Relaxed structures from a DFT study of self-trapped holes (a peroxide at charge +2) in amorphous Ga-Zn oxide (Ga:Zn = 1:2)

They can include metastable forms and reference structures, such as a clean host or a free molecule. Learned potentials proposed many of the starting structures, and made any amorphous part.

A periodic cell (Ga24O84Zn48, charge +2), relaxed in r2SCAN:
156
Lattice="12.5613 0 0 0 12.5613 0 0 0 12.5613" pbc="T T T"
O 4.728 2.618 0.012
Zn 0.416 4.007 0.041
Zn 6.464 3.483 0.386
Ga 6.864 11.014 0.45
O 7.604 1.734 0.509
O 2.24 12.188 0.466
O 6.555 9.191 0.584
O 5.324 11.977 0.644
O 11.413 10.881 0.692
O 0.632 7.734 0.937
Ga 8.821 6.413 0.953
O 10.357 7.414 1.107
Zn 4.789 8.793 1.069
O 3.18 9.812 1.109
O 9.112 4.56 1.172
Zn 3.312 2.674 1.311
O 8.321 11.612 1.357
Zn 0.659 11.666 1.533
Zn 10.777 3.728 1.645
O 12.323 5.015 1.697
Ga 10.052 11.406 1.835
Zn 3.844 11.739 1.837
Ga 11.913 6.824 1.933
O 4.468 7.228 1.986
Ga 8.088 0.97 2.124
O 6.335 4.296 2.087
Zn 1.674 8.876 2.071
Zn 5.898 6.116 2.246
O 10.014 0.676 2.309
O 0.411 0.824 2.478
O 7.83 6.572 2.522
O 3.599 1.013 2.632
Ga 8.087 4.363 2.738
O 2.215 3.187 2.905
O 6.719 0.178 3.125
O 1.057 10.572 3.075
O 8.084 2.545 3.26
Zn 0.507 4.208 3.321
Ga 11.4 1.234 3.382
Ga 1.925 1.373 3.39
O 10.39 10.468 3.38
O 11.414 3.074 3.463
O 12.084 7.314 3.668
O 4.148 10.898 3.738
Zn 5.096 1.116 3.763
Zn 3.892 7.33 3.791
O 2.144 8.147 3.862
Zn 3.187 4.25 4.225
O 9.155 4.902 4.179
O 4.599 5.521 4.237
O 7.034 9.779 4.179
Zn 12.088 11.031 4.24
Zn 8.652 6.733 4.34
Zn 2.465 10.08 4.394
Zn 8.947 10.056 4.497
Ga 6.717 11.577 4.497
O 1.468 5.161 4.651
O 4.803 11.7 4.823
O 11.379 0.234 4.944
Ga 1.009 6.923 4.852
Ga 7.552 2.613 5.044
Zn 10.32 3.65 5.046
O 1.69 0.976 5.132
Zn 11.343 8.404 5.147
O 6.034 1.61 5.325
O 6.96 6.862 5.345
O 4.611 8.404 5.301
O 9.411 8.354 5.363
Ga 6.393 8.596 5.421
Ga 5.727 5.535 5.665
O 9.14 2.256 5.839
O 12.416 9.9 5.766
O 8.133 11.628 5.776
Zn 9.6 0.383 6.015
O 3.429 3.414 6.041
O 6.824 4.091 6.018
O 12.143 6.961 6.236
O 2.211 7.129 6.407
O 2.748 10.182 6.379
Ga 2.519 1.86 6.503
Zn 12.476 0.641 6.607
Zn 5.191 2.579 6.737
O 11.244 4.058 6.729
Ga 3.47 8.413 6.724
Zn 2.834 5.22 6.807
Zn 4.128 11.56 6.853
Ga 10.977 5.825 7.131
O 9.168 6.243 7.124
Ga 8.791 8.053 7.129
O 7.121 8.92 7.149
Ga 0.991 10.273 7.148
O 3.871 0.88 7.287
O 4.744 5.701 7.257
Zn 7.947 4.788 7.509
O 10.724 0.872 7.565
O 1.08 2.018 7.624
Zn 7.272 11.012 7.559
O 0.796 11.92 7.841
Zn 0.771 7.057 7.944
Zn 10.162 2.718 7.985
Zn 0.313 3.732 8.043
O 5.511 11.451 8.242
O 1.576 5.168 8.258
O 4.229 8.374 8.345
O 1.134 8.965 8.463
O 5.476 3.052 8.555
Zn 6.003 7.698 8.637
O 9.635 8.67 8.625
O 8.556 3.452 8.662
O 11.662 6.285 8.778
Ga 5.122 4.825 8.873
O 8.61 11.454 8.89
Zn 1.47 0.682 9.11
Zn 4.718 0.816 9.114
Zn 10.416 12.481 9.134
O 6.75 5.817 9.159
O 11.573 3.238 9.399
Zn 7.134 2.665 9.608
Zn 2.968 8.831 9.73
Ga 9.291 10.031 9.849
Zn 10.395 7.369 9.856
Zn 0.001 9.565 9.886
Zn 5.628 10.514 10.04
O 11.013 10.843 10.026
Zn 2.164 5.555 10.091
O 6.582 8.758 10.074
O 3.059 1.259 10.166
O 3.897 4.74 10.215
O 6.261 1.087 10.308
Zn 11.34 4.907 10.295
Zn 7.968 0.094 10.468
O 9.595 1.12 10.645
Ga 7.9 5.454 10.665
O 9.671 5.795 10.67
O 2.192 7.409 10.712
O 3.794 10.318 10.655
O 0.265 0.631 10.77
Zn 11.441 1.953 10.823
Zn 3.587 3.019 10.981
O 11.758 8.17 11.041
O 7.123 11.13 11.204
O 7.488 3.778 11.294
O 0.457 5.436 11.293
O 0.996 10.257 11.42
O 9.131 9.127 11.453
Zn 12.095 11.585 11.529
Ga 0.682 7.276 11.708
Ga 7.39 8.477 11.655
Zn 1.865 1.084 11.827
Zn 9.073 2.618 12
Ga 2.665 10.635 12.029
O 7.573 6.668 12.126
Zn 5.757 0.978 12.204
O 1.987 2.931 12.404
O 11.076 3.048 12.398
Zn 10.79 8.998 12.55

A periodic cell (Ga24O84Zn48, charge +2), relaxed in HSE06:
156
Lattice="12.5613 0 0 0 12.5613 0 0 0 12.5613" pbc="T T T"
O 4.734 2.619 0.026
Zn 0.424 4.013 0.041
Zn 6.466 3.486 0.39
O 7.608 1.74 0.518
Ga 6.863 11.014 0.462
O 2.229 12.184 0.457
O 6.552 9.195 0.585
O 11.405 10.898 0.689
O 5.336 11.985 0.664
O 0.645 7.724 0.934
Ga 8.839 6.432 0.963
O 10.378 7.42 1.106
Zn 4.778 8.794 1.058
O 3.175 9.817 1.101
O 9.124 4.588 1.191
Zn 3.309 2.671 1.319
O 8.324 11.619 1.354
Zn 0.657 11.666 1.541
Zn 10.783 3.74 1.638
O 12.329 5.02 1.695
Ga 10.05 11.417 1.836
Zn 3.837 11.744 1.826
Ga 11.928 6.827 1.933
O 4.477 7.231 1.982
Ga 8.088 0.971 2.128
O 6.358 4.347 2.068
Zn 1.681 8.869 2.075
Zn 5.951 6.174 2.203
O 10.01 0.681 2.317
O 0.411 0.819 2.493
O 7.853 6.632 2.515
O 3.593 1.01 2.639
Ga 8.09 4.359 2.734
O 2.216 3.177 2.915
O 6.739 0.172 3.142
O 1.061 10.568 3.076
O 8.052 2.551 3.255
Zn 0.509 4.199 3.312
Ga 11.399 1.235 3.384
Ga 1.925 1.369 3.396
O 10.383 10.483 3.377
O 11.41 3.071 3.458
O 12.099 7.321 3.663
Zn 5.105 1.092 3.76
Zn 3.899 7.31 3.79
O 4.159 10.911 3.756
O 2.156 8.141 3.86
Zn 3.169 4.247 4.245
O 9.136 4.902 4.175
O 7.038 9.769 4.19
Zn 12.086 11.026 4.241
O 4.582 5.513 4.264
Zn 8.64 6.734 4.339
Zn 2.475 10.072 4.391
Zn 8.95 10.044 4.5
Ga 6.723 11.562 4.497
O 1.457 5.162 4.639
Ga 1.016 6.918 4.844
O 4.811 11.68 4.813
O 11.381 0.237 4.939
Ga 7.537 2.615 5.042
Zn 10.308 3.647 5.036
O 1.697 0.984 5.135
Zn 11.352 8.396 5.151
O 6.02 1.627 5.321
O 6.953 6.858 5.348
O 4.614 8.4 5.303
O 9.419 8.351 5.369
Ga 6.392 8.588 5.426
Ga 5.724 5.532 5.67
O 9.131 2.249 5.81
O 12.414 9.902 5.77
O 8.126 11.623 5.777
Zn 9.6 0.386 6.004
O 6.822 4.093 6.019
O 3.412 3.415 6.058
O 12.144 6.947 6.225
O 2.214 7.126 6.398
O 2.751 10.177 6.379
Ga 2.513 1.858 6.51
Zn 12.471 0.634 6.615
Zn 5.178 2.591 6.735
O 11.235 4.062 6.721
Ga 3.467 8.411 6.716
Zn 2.846 5.228 6.828
Zn 4.127 11.567 6.856
Ga 10.975 5.824 7.125
O 9.169 6.242 7.123
Ga 8.792 8.046 7.124
O 7.125 8.907 7.148
Ga 0.996 10.272 7.143
O 3.865 0.884 7.289
O 4.755 5.688 7.271
Zn 7.951 4.781 7.51
O 10.715 0.865 7.562
O 1.075 2.02 7.623
Zn 7.271 11.005 7.561
O 0.812 11.917 7.831
Zn 0.767 7.056 7.927
Zn 10.172 2.718 7.982
Zn 0.311 3.736 8.035
O 5.51 11.443 8.242
O 1.574 5.174 8.264
O 4.22 8.355 8.336
O 1.131 8.965 8.453
O 5.477 3.051 8.558
O 8.551 3.428 8.639
Zn 5.997 7.695 8.648
O 9.632 8.661 8.618
O 11.661 6.283 8.765
Ga 5.128 4.819 8.886
O 8.603 11.437 8.901
Zn 1.461 0.689 9.11
Zn 4.715 0.833 9.117
Zn 10.391 12.48 9.13
O 6.746 5.811 9.181
O 11.574 3.243 9.396
Zn 7.131 2.675 9.614
Zn 2.975 8.823 9.726
Zn 10.402 7.364 9.847
Ga 9.313 10.021 9.837
Zn 0.011 9.556 9.887
Zn 5.617 10.51 10.048
O 11.02 10.837 10.006
Zn 2.172 5.562 10.093
O 6.553 8.745 10.095
O 3.055 1.267 10.169
O 3.897 4.734 10.217
O 6.265 1.088 10.311
Zn 11.343 4.914 10.287
Zn 7.956 0.076 10.467
O 9.594 1.105 10.645
O 9.665 5.793 10.646
Ga 7.899 5.463 10.681
O 2.189 7.411 10.718
O 3.78 10.312 10.663
O 0.256 0.637 10.768
Zn 11.434 1.961 10.82
Zn 3.587 3.021 11.003
O 11.762 8.164 11.039
O 7.108 11.124 11.22
O 7.5 3.784 11.298
O 0.458 5.437 11.293
O 9.13 9.136 11.442
O 0.985 10.261 11.42
Zn 12.084 11.584 11.513
Ga 0.682 7.271 11.709
Ga 7.392 8.492 11.658
Zn 1.859 1.083 11.817
Zn 9.072 2.6 11.994
Ga 2.649 10.63 12.028
O 7.596 6.685 12.133
Zn 5.762 0.981 12.209
O 1.989 2.924 12.415
O 11.075 3.047 12.398
Zn 10.79 9.001 12.541

A periodic cell (Ga24O84Zn48, charge +1, net moment 1 μB), relaxed in r2SCAN:
156
Lattice="12.5613 0 0 0 12.5613 0 0 0 12.5613" pbc="T T T"
Zn 0.407 3.994 0.028
O 4.74 2.667 0.056
Ga 6.971 11.007 0.323
Zn 6.475 3.56 0.448
O 5.414 11.971 0.402
O 2.282 12.134 0.435
O 7.602 1.779 0.565
O 6.528 9.241 0.591
O 11.435 10.88 0.707
O 3.015 9.512 0.804
Ga 8.92 6.364 0.902
O 0.638 7.696 0.924
O 10.427 7.378 1.066
O 9.148 4.516 1.184
O 8.356 11.648 1.298
Zn 3.323 2.701 1.353
Zn 4.791 9.041 1.4
Zn 0.722 11.604 1.554
Zn 3.939 11.905 1.619
Zn 10.801 3.668 1.671
O 12.338 4.976 1.714
Ga 10.068 11.422 1.843
Ga 11.947 6.789 1.936
O 4.592 7.287 2.02
O 6.387 4.441 2.105
Zn 6.115 6.322 2.108
Zn 1.678 8.83 2.076
Ga 8.067 0.98 2.174
O 10.003 0.684 2.347
O 0.416 0.776 2.489
O 7.995 6.64 2.498
O 3.61 0.974 2.667
Ga 8.125 4.389 2.766
O 4.147 10.392 2.829
O 2.214 3.148 2.938
O 1.145 10.554 3.11
O 6.728 0.151 3.156
O 8.071 2.573 3.288
Zn 0.501 4.181 3.344
Ga 11.411 1.203 3.41
Ga 1.929 1.328 3.404
O 10.43 10.473 3.368
O 11.416 3.043 3.499
O 12.089 7.303 3.671
Zn 3.895 7.208 3.767
O 2.171 8.08 3.835
Zn 5.014 0.866 3.964
O 7.121 9.708 4.131
O 9.191 4.925 4.2
Zn 2.812 10.059 4.238
Zn 12.156 10.996 4.228
Zn 3.14 4.172 4.315
O 4.506 5.462 4.361
Zn 8.681 6.76 4.369
Zn 9.011 10.071 4.529
Ga 6.708 11.478 4.487
O 1.428 5.128 4.688
Ga 1.023 6.908 4.85
O 11.391 0.213 4.967
O 4.959 11.643 5.004
Ga 7.516 2.64 5.066
Zn 10.304 3.635 5.077
O 1.699 0.987 5.158
Zn 11.353 8.389 5.157
O 4.586 8.457 5.215
O 5.961 1.743 5.341
O 6.925 6.855 5.271
O 9.424 8.367 5.417
Ga 6.379 8.59 5.37
Ga 5.726 5.525 5.688
O 8.176 11.593 5.749
O 12.299 9.934 5.819
O 9.108 2.251 5.862
Zn 9.595 0.381 6.023
O 6.873 4.141 6.061
O 3.381 3.424 6.155
O 12.146 6.948 6.245
O 2.736 10.205 6.265
O 2.21 7.143 6.41
Zn 12.46 0.631 6.626
Ga 2.496 1.848 6.563
Ga 3.46 8.455 6.655
Zn 5.147 2.564 6.821
O 11.208 4.083 6.762
Zn 2.845 5.263 6.848
Zn 4.238 11.588 6.79
O 7.064 8.913 7.127
Ga 1.009 10.293 7.075
Ga 10.951 5.858 7.156
O 9.146 6.294 7.152
Ga 8.771 8.11 7.179
O 4.763 5.753 7.304
O 3.844 0.876 7.354
Zn 7.947 4.829 7.548
Zn 7.261 11.044 7.498
O 10.713 0.897 7.587
O 1.042 2.009 7.663
O 0.768 11.906 7.856
Zn 10.145 2.732 8.027
Zn 0.297 3.743 8.036
Zn 0.744 7.091 7.958
O 1.532 5.202 8.263
O 4.214 8.444 8.284
O 5.536 11.464 8.294
O 1.089 9.007 8.428
O 5.481 3.1 8.597
Zn 5.968 7.719 8.609
O 8.57 3.518 8.728
O 9.449 8.731 8.748
O 11.589 6.376 8.806
O 8.61 11.504 8.797
Ga 5.12 4.862 8.914
Zn 1.462 0.652 9.133
Zn 10.427 12.406 9.089
Zn 4.682 0.69 9.175
O 6.755 5.834 9.197
O 11.565 3.299 9.418
Zn 7.12 2.695 9.615
Zn 2.909 8.884 9.641
Zn 12.447 9.599 9.819
Zn 10.294 7.447 9.933
Ga 9.036 10.106 10.01
Zn 5.623 10.447 10.021
Zn 2.148 5.567 10.091
O 10.859 10.836 10.127
O 3.052 1.254 10.199
O 3.873 4.746 10.237
O 6.474 8.675 10.159
Zn 7.962 0.162 10.309
O 6.261 1.088 10.299
Zn 11.336 4.982 10.288
O 3.745 10.42 10.508
O 9.58 1.166 10.634
O 2.141 7.446 10.619
Ga 7.899 5.426 10.682
O 0.249 0.652 10.783
Zn 11.42 1.972 10.794
O 9.662 5.825 10.784
Zn 3.584 3.017 11.005
O 11.752 8.201 11.04
O 7.382 11.027 11.06
O 7.473 3.761 11.322
O 0.46 5.447 11.301
O 0.946 10.343 11.277
O 9.083 8.966 11.509
Zn 12.038 11.614 11.532
Ga 0.68 7.304 11.686
Ga 7.309 8.365 11.733
Zn 1.853 1.072 11.847
Ga 2.62 10.59 11.916
Zn 9.077 2.605 12.027
Zn 5.85 1.094 12.214
O 7.513 6.572 12.205
O 1.993 2.916 12.435
O 11.104 3.007 12.425
Zn 10.786 9.004 12.556

A periodic cell (Ga24O84Zn48, charge +1, net moment 1 μB), relaxed in HSE06:
156
Lattice="12.5613 0 0 0 12.5613 0 0 0 12.5613" pbc="T T T"
Zn 0.418 4.004 0.029
O 4.747 2.666 0.067
Ga 6.962 11.006 0.346
Zn 6.479 3.553 0.448
O 5.419 11.979 0.44
O 2.259 12.135 0.422
O 7.609 1.779 0.572
O 6.533 9.236 0.59
O 11.425 10.894 0.701
O 3.019 9.561 0.834
Ga 8.909 6.396 0.939
O 0.637 7.69 0.916
O 10.43 7.387 1.076
O 9.153 4.556 1.207
Zn 4.784 8.983 1.334
O 8.357 11.652 1.299
Zn 3.324 2.692 1.36
Zn 0.708 11.611 1.555
Zn 3.908 11.893 1.603
Zn 10.803 3.693 1.662
O 12.346 4.983 1.709
Ga 10.064 11.429 1.841
Ga 11.951 6.793 1.934
O 4.566 7.255 2.001
O 6.404 4.451 2.098
Zn 6.112 6.322 2.103
Zn 1.681 8.819 2.07
Ga 8.07 0.979 2.179
O 10.004 0.686 2.346
O 0.418 0.777 2.502
O 7.974 6.697 2.505
O 3.603 0.958 2.67
Ga 8.126 4.375 2.765
O 4.109 10.369 2.834
O 2.224 3.138 2.946
O 1.124 10.548 3.102
O 6.758 0.145 3.181
O 8.064 2.574 3.287
Zn 0.511 4.169 3.33
Ga 11.41 1.21 3.404
Ga 1.933 1.324 3.408
O 10.419 10.485 3.366
O 11.415 3.045 3.49
O 12.099 7.304 3.664
Zn 3.904 7.214 3.765
O 2.171 8.075 3.832
Zn 5.023 0.833 3.961
O 9.178 4.931 4.189
O 7.122 9.711 4.151
Zn 12.139 10.999 4.232
Zn 3.14 4.179 4.323
Zn 2.745 10.047 4.251
O 4.511 5.467 4.371
Zn 8.658 6.762 4.367
Zn 9.01 10.06 4.532
Ga 6.726 11.481 4.513
O 1.428 5.13 4.667
Ga 1.027 6.9 4.839
O 11.394 0.224 4.959
O 4.988 11.641 5.021
Ga 7.504 2.648 5.064
Zn 10.293 3.636 5.063
O 1.711 0.988 5.158
O 4.593 8.446 5.223
Zn 11.361 8.383 5.157
O 5.936 1.787 5.315
O 6.923 6.862 5.298
O 9.432 8.363 5.42
Ga 6.378 8.594 5.382
Ga 5.728 5.527 5.695
O 9.1 2.25 5.838
O 12.314 9.929 5.813
O 8.186 11.589 5.767
Zn 9.6 0.39 6.013
O 6.883 4.154 6.056
O 3.364 3.428 6.16
O 12.149 6.937 6.23
O 2.737 10.197 6.268
O 2.212 7.14 6.398
Zn 12.457 0.627 6.632
Ga 2.492 1.849 6.562
Ga 3.458 8.451 6.65
O 11.206 4.088 6.75
Zn 5.129 2.569 6.817
Zn 4.25 11.605 6.79
Zn 2.855 5.269 6.861
Ga 10.952 5.857 7.146
O 7.072 8.912 7.131
Ga 1.014 10.29 7.075
O 9.152 6.294 7.157
Ga 8.771 8.104 7.17
O 4.771 5.737 7.314
O 3.842 0.89 7.357
Zn 7.26 11.038 7.513
O 10.709 0.891 7.583
Zn 7.954 4.823 7.554
O 1.041 2.012 7.656
O 0.787 11.905 7.843
Zn 0.746 7.089 7.936
Zn 10.158 2.734 8.016
Zn 0.299 3.748 8.028
O 1.538 5.205 8.268
O 4.206 8.422 8.275
O 5.534 11.468 8.308
O 1.093 9.004 8.419
O 5.49 3.099 8.593
Zn 5.964 7.718 8.618
O 8.569 3.49 8.706
O 9.461 8.726 8.73
O 11.601 6.371 8.787
O 8.598 11.492 8.825
Ga 5.128 4.853 8.922
Zn 1.456 0.663 9.128
Zn 10.395 12.424 9.098
Zn 4.688 0.704 9.177
O 6.752 5.827 9.216
O 11.569 3.298 9.411
Zn 7.122 2.704 9.62
Zn 2.92 8.873 9.642
Zn 12.46 9.591 9.819
Zn 10.309 7.437 9.907
Ga 9.073 10.093 9.99
Zn 5.619 10.451 10.04
Zn 2.161 5.575 10.092
O 10.873 10.833 10.101
O 3.051 1.26 10.199
O 3.877 4.738 10.236
O 6.465 8.671 10.165
Zn 7.95 0.137 10.342
O 6.269 1.095 10.311
Zn 11.342 4.985 10.273
O 3.74 10.4 10.531
O 9.582 1.146 10.634
O 2.147 7.446 10.636
Ga 7.9 5.437 10.698
O 9.659 5.822 10.733
O 0.24 0.657 10.776
Zn 11.417 1.983 10.796
Zn 3.586 3.018 11.024
O 11.756 8.191 11.033
O 7.352 11.021 11.089
O 7.489 3.769 11.327
O 0.462 5.445 11.297
O 0.937 10.338 11.282
O 9.088 8.989 11.499
Zn 12.031 11.611 11.514
Ga 0.679 7.295 11.683
Ga 7.322 8.387 11.723
Zn 1.845 1.074 11.831
Ga 2.603 10.584 11.92
Zn 9.077 2.587 12.019
Zn 5.849 1.089 12.223
O 7.542 6.598 12.204
O 1.996 2.911 12.444
O 11.095 3.012 12.425
Zn 10.791 8.999 12.547

A periodic cell (Ga24O84Zn48), relaxed in r2SCAN:
156
Lattice="12.5613 0 0 0 12.5613 0 0 0 12.5613" pbc="T T T"
Zn 0.407 3.993 0.044
O 4.729 2.684 0.078
Ga 6.937 10.999 0.356
O 5.401 11.988 0.41
O 2.274 12.092 0.432
Zn 6.457 3.579 0.471
O 7.592 1.795 0.583
O 6.49 9.236 0.605
O 2.964 9.351 0.62
O 11.415 10.88 0.695
Ga 8.948 6.363 0.863
O 0.639 7.686 0.924
O 10.447 7.377 1.048
O 9.153 4.516 1.166
O 8.336 11.651 1.314
Zn 3.315 2.656 1.384
Zn 4.713 9.101 1.48
Zn 0.731 11.577 1.555
Zn 10.797 3.666 1.691
O 12.337 4.968 1.73
Zn 3.922 11.818 1.655
Ga 10.052 11.421 1.842
Ga 11.959 6.791 1.939
Zn 6.168 6.406 2.045
O 4.595 7.28 1.997
Zn 1.764 8.828 2.036
O 6.398 4.501 2.103
Ga 8.063 0.995 2.191
O 9.996 0.685 2.346
O 0.405 0.755 2.5
O 8.038 6.664 2.471
O 3.587 0.952 2.663
Ga 8.132 4.426 2.757
O 4.265 10.417 2.872
O 2.195 3.126 2.965
O 1.161 10.536 3.102
O 6.756 0.181 3.216
O 8.086 2.609 3.278
Ga 11.403 1.191 3.417
Ga 1.92 1.298 3.418
Zn 0.49 4.167 3.365
O 10.435 10.474 3.363
O 11.402 3.031 3.517
Zn 3.906 7.18 3.74
O 12.076 7.288 3.68
O 2.179 8.051 3.81
Zn 4.978 0.792 3.987
O 7.156 9.684 4.126
O 9.228 4.956 4.173
Zn 2.943 10.066 4.179
Zn 12.177 10.977 4.205
Zn 3.128 4.135 4.346
O 4.467 5.448 4.407
Zn 8.687 6.781 4.358
Ga 6.702 11.433 4.469
Zn 9.038 10.089 4.561
O 1.414 5.118 4.705
Ga 1.031 6.906 4.834
O 11.374 0.205 4.975
Ga 7.463 2.674 5.039
Zn 10.258 3.623 5.084
O 1.68 0.976 5.177
O 5.803 1.979 5.206
O 6.921 6.858 5.238
O 4.585 8.442 5.207
Zn 11.361 8.382 5.165
O 5.087 11.745 5.205
O 9.431 8.37 5.43
Ga 6.374 8.589 5.358
Ga 5.73 5.525 5.688
O 12.271 9.948 5.821
O 8.194 11.572 5.756
O 9.043 2.242 5.856
Zn 9.573 0.388 6.018
O 6.932 4.196 6.057
O 3.316 3.427 6.204
O 2.741 10.211 6.25
O 12.141 6.94 6.252
O 2.197 7.15 6.408
Zn 12.43 0.618 6.635
Ga 2.456 1.839 6.592
Ga 3.451 8.459 6.637
Zn 5.088 2.538 6.836
O 11.172 4.08 6.77
Zn 2.831 5.278 6.844
Zn 4.205 11.575 6.873
Ga 1.011 10.297 7.049
O 7.049 8.91 7.123
Ga 10.938 5.862 7.161
O 9.136 6.309 7.171
Ga 8.761 8.123 7.185
O 4.76 5.759 7.308
O 3.814 0.889 7.399
Zn 7.231 11.071 7.486
O 10.682 0.909 7.594
Zn 7.945 4.838 7.572
O 0.997 1.999 7.685
O 0.764 11.903 7.85
Zn 0.277 3.745 8.039
Zn 0.732 7.096 7.965
Zn 10.13 2.742 8.051
O 1.507 5.205 8.258
O 4.201 8.452 8.27
O 5.535 11.481 8.35
O 1.064 9.015 8.402
O 5.504 3.112 8.578
Zn 5.953 7.734 8.606
O 8.572 3.544 8.77
O 11.565 6.381 8.817
O 9.431 8.742 8.758
O 8.569 11.515 8.811
Ga 5.113 4.862 8.91
Zn 10.375 12.418 9.095
Zn 1.437 0.639 9.153
Zn 4.658 0.658 9.225
O 6.743 5.843 9.21
O 11.549 3.318 9.434
Zn 7.114 2.7 9.631
Zn 2.887 8.909 9.619
Zn 12.414 9.615 9.787
Zn 10.277 7.461 9.952
Ga 8.997 10.112 10.025
Zn 2.134 5.558 10.082
Zn 5.605 10.444 10.055
O 10.818 10.848 10.129
O 3.031 1.256 10.22
O 3.856 4.729 10.226
O 6.47 8.679 10.163
Zn 7.933 0.164 10.339
O 6.245 1.108 10.326
Zn 11.329 5.002 10.307
O 3.711 10.47 10.446
O 2.1 7.446 10.549
O 9.551 1.184 10.643
Ga 7.886 5.432 10.69
O 0.228 0.675 10.794
Zn 11.397 1.985 10.804
O 9.651 5.84 10.83
Zn 3.56 3.017 11.035
O 11.756 8.215 11.035
O 7.378 11.022 11.089
O 0.926 10.41 11.183
O 7.454 3.773 11.338
O 0.461 5.448 11.315
O 9.07 8.948 11.512
Zn 12.012 11.628 11.524
Ga 0.69 7.318 11.687
Ga 7.281 8.374 11.755
Zn 1.845 1.042 11.869
Ga 2.594 10.55 11.886
Zn 9.063 2.629 12.051
Zn 5.837 1.108 12.246
O 7.494 6.575 12.214
O 11.098 3.009 12.442
O 1.982 2.894 12.461
Zn 10.786 9.013 12.552

A periodic cell (Ga24O84Zn48, charge +1, net moment 1 μB), relaxed in HSE06:
156
Lattice="12.5613 0 0 0 12.5613 0 0 0 12.5613" pbc="T T T"
Zn 0.429 4.007 0.037
O 4.765 2.736 0.128
Ga 6.97 10.984 0.275
O 5.444 11.99 0.332
O 2.295 12.072 0.445
Zn 6.472 3.652 0.523
O 6.499 9.222 0.534
O 2.936 9.328 0.635
O 7.59 1.798 0.678
O 11.433 10.878 0.753
O 0.598 7.749 0.94
Ga 8.888 6.388 0.967
O 10.46 7.304 0.977
Zn 4.71 9.076 1.181
O 9.116 4.537 1.275
O 8.326 11.575 1.339
Zn 3.32 2.685 1.403
Zn 0.727 11.584 1.578
Zn 3.971 11.952 1.554
Zn 10.817 3.733 1.656
O 12.372 4.988 1.722
Ga 11.946 6.801 1.937
Ga 10.053 11.368 1.905
Zn 1.737 8.845 2.097
Ga 7.978 0.842 2.231
O 6.466 4.548 2.212
O 4.835 7.441 2.27
O 9.942 0.623 2.41
O 0.407 0.753 2.513
O 8.114 6.997 2.499
Zn 6.329 6.386 2.648
O 3.616 0.973 2.692
O 4.451 10.383 2.683
Ga 8.159 4.172 2.831
O 2.182 3.123 2.972
O 6.548 0.012 3.107
O 1.305 10.612 3.172
Zn 0.468 4.145 3.346
Ga 11.381 1.194 3.399
Ga 1.925 1.303 3.425
O 7.955 2.422 3.384
O 10.421 10.457 3.444
O 11.366 3.03 3.48
O 11.946 7.23 3.693
O 2.058 7.842 3.704
Ga 5.879 10.974 3.721
Zn 3.786 7.195 3.945
Zn 5.04 0.904 4.057
O 9.142 4.897 4.199
O 7.043 9.695 4.225
Zn 3.01 10.53 4.245
Zn 12.189 11.012 4.248
Zn 8.768 6.784 4.336
Zn 3.028 4.152 4.39
O 4.428 5.418 4.353
Zn 8.906 10.254 4.643
O 1.306 5.048 4.774
Ga 0.922 6.843 4.834
O 6.756 6.731 4.85
O 4.594 11.653 4.924
O 11.475 0.25 4.973
Zn 10.319 3.654 5.095
Zn 11.291 8.446 5.131
O 1.76 0.978 5.186
Ga 7.535 2.55 5.202
O 4.563 8.5 5.215
O 9.357 8.399 5.409
Ga 6.373 8.454 5.376
O 5.987 1.665 5.481
Ga 5.694 5.433 5.659
O 12.302 9.941 5.819
O 9.17 2.264 5.906
O 8.441 11.591 5.926
Zn 9.727 0.391 6.081
O 6.873 4.113 6.093
O 3.391 3.424 6.201
O 12.109 6.997 6.241
O 2.208 7.133 6.347
O 2.72 10.225 6.307
Ga 2.517 1.843 6.604
Ga 3.404 8.49 6.642
Zn 12.509 0.65 6.653
O 11.23 4.111 6.767
Zn 4.254 11.61 6.834
Zn 5.131 2.56 6.889
Zn 2.856 5.298 6.89
O 9.14 6.274 7.097
O 6.999 8.53 7.105
Ga 0.998 10.304 7.081
Ga 10.948 5.877 7.155
Ga 8.788 8.097 7.179
O 4.799 5.71 7.299
O 3.848 0.884 7.427
Zn 7.318 11.417 7.413
Zn 7.939 4.837 7.602
O 10.804 0.952 7.655
O 1.075 2.03 7.696
Zn 0.729 7.114 7.927
O 0.785 11.911 7.876
Zn 10.173 2.767 8.045
Zn 0.312 3.762 8.037
O 1.532 5.241 8.279
O 4.164 8.385 8.262
O 5.608 11.474 8.256
O 1.078 9.008 8.417
Zn 5.939 7.679 8.594
O 5.47 3.083 8.665
O 8.561 3.483 8.73
O 9.436 8.752 8.733
O 11.583 6.407 8.791
Ga 5.119 4.846 8.946
O 8.623 11.573 8.852
Zn 10.428 12.423 9.104
Zn 1.436 0.664 9.178
Zn 4.675 0.756 9.244
O 6.754 5.776 9.235
O 11.589 3.335 9.434
Zn 2.907 8.881 9.626
Zn 7.127 2.71 9.669
Zn 12.442 9.615 9.81
Zn 10.285 7.471 9.936
Ga 9.035 10.124 9.993
Zn 5.627 10.417 9.964
Zn 2.15 5.611 10.102
O 10.848 10.841 10.136
O 6.413 8.627 10.167
O 6.278 1.095 10.345
O 3.041 1.282 10.254
O 3.859 4.754 10.254
Zn 11.366 5.028 10.282
Zn 7.969 0.161 10.357
O 3.741 10.435 10.473
O 9.582 1.167 10.716
Ga 7.911 5.406 10.714
O 9.656 5.817 10.7
O 2.144 7.471 10.652
O 0.227 0.681 10.828
Zn 11.407 2.013 10.806
O 11.768 8.21 11.025
O 7.399 10.99 11.039
Zn 3.564 3.046 11.077
O 0.923 10.421 11.222
O 0.476 5.47 11.327
O 7.489 3.756 11.393
O 9.079 8.953 11.477
Zn 11.993 11.627 11.548
Ga 0.685 7.332 11.715
Ga 7.316 8.336 11.699
Zn 1.846 1.042 11.878
Ga 2.593 10.54 11.877
Zn 9.067 2.56 12.093
O 7.545 6.561 12.206
Zn 5.885 1.163 12.266
O 11.102 3.031 12.449
O 2 2.892 12.486
Zn 10.781 8.972 12.542
